Monoclinic Al4Se3STe2 from first principles

Al4Se3STe2 was derived from Y2Se2Te (Immm; itself a constructed crystal) by replacing 25% of the Se by S in an ordered pattern, then replacing Y by Al.

Our DFT code relaxed the cell in HSE06, with our DFT code's soft PAW datasets, plane waves to 420 eV, Gaussian smearing of 0.1 eV. A copy was also relaxed with r2SCAN (our DFT code) and r2SCAN+SOC (our DFT code).

Computing times, on virtual CPUs of a shared AMD EPYC server
Method | k-points | One run
HSE06 (our DFT code) | 5×5×5 | 96 s on 4 CPUs
r2SCAN (our DFT code) | 5×5×5 | 1.8 min on 1 CPU
r2SCAN+SOC (our DFT code) | 5×5×5 | 2.8 min on 2 CPUs
HISS (our DFT code) | 3×3×3 | 1.9 min on 1 CPU
One run is the wall time to compute the 10-atom cell from scratch, at fixed geometry with those k-points, plus any analysis of its bands, orbitals and charges, which differs between methods. Semilocal runs correct the energies, forces and stresses of HISS (our DFT code) for a coarse k-mesh, and a single run's time leaves them out.

A machine-learned potential finds that this structure, once disturbed, distorts and gains at least 96 meV per atom. The formation energy's elemental references include the S8 molecule. A review of the runs doubts the band gap and volume per atom from PBEsol (our DFT code) and PBEsol (SIESTA), as this method may have relaxed the cell to another structure than the given one.

{"space_group": "C2 (No. 5)", "abc_angstrom": [6.423, 13.252, 6.545], "angles": [90, 111.34, 90], "sites": [["S", "2b", 0, 0.0618, 0.5], ["Se", "2a", 0, 0.5369, 0], ["Se", "2b", 0, 0.4667, 0.5], ["Se", "2a", 0, 0.9282, 0], ["Al", "4c", 0.2773, 0.4365, 0.2848], ["Al", "4c", 0.2184, 0.0663, 0.2212], ["Te", "2b", 0, 0.7813, 0.5], ["Te", "2a", 0, 0.2196, 0]]}

At 0 K, PBEsol in our DFT code finds a vibration that is very soft or unstable.

Method | Band gap (eV) | Formation energy (eV/atom) | Volume per atom (Å³)
HSE06 | 1.73 | −0.709 | 25.95
r2SCAN | 1.32 | −0.705 | 26.04
r2SCAN+SOC | 1.26 | −0.701 | 26.00

In HSE06 the gap is indirect. Local-orbital PBEsol in the program SIESTA disagrees on the band gap, giving 0.00 eV. PBEsol in our DFT code disagrees on the band gap, giving 0.00 eV.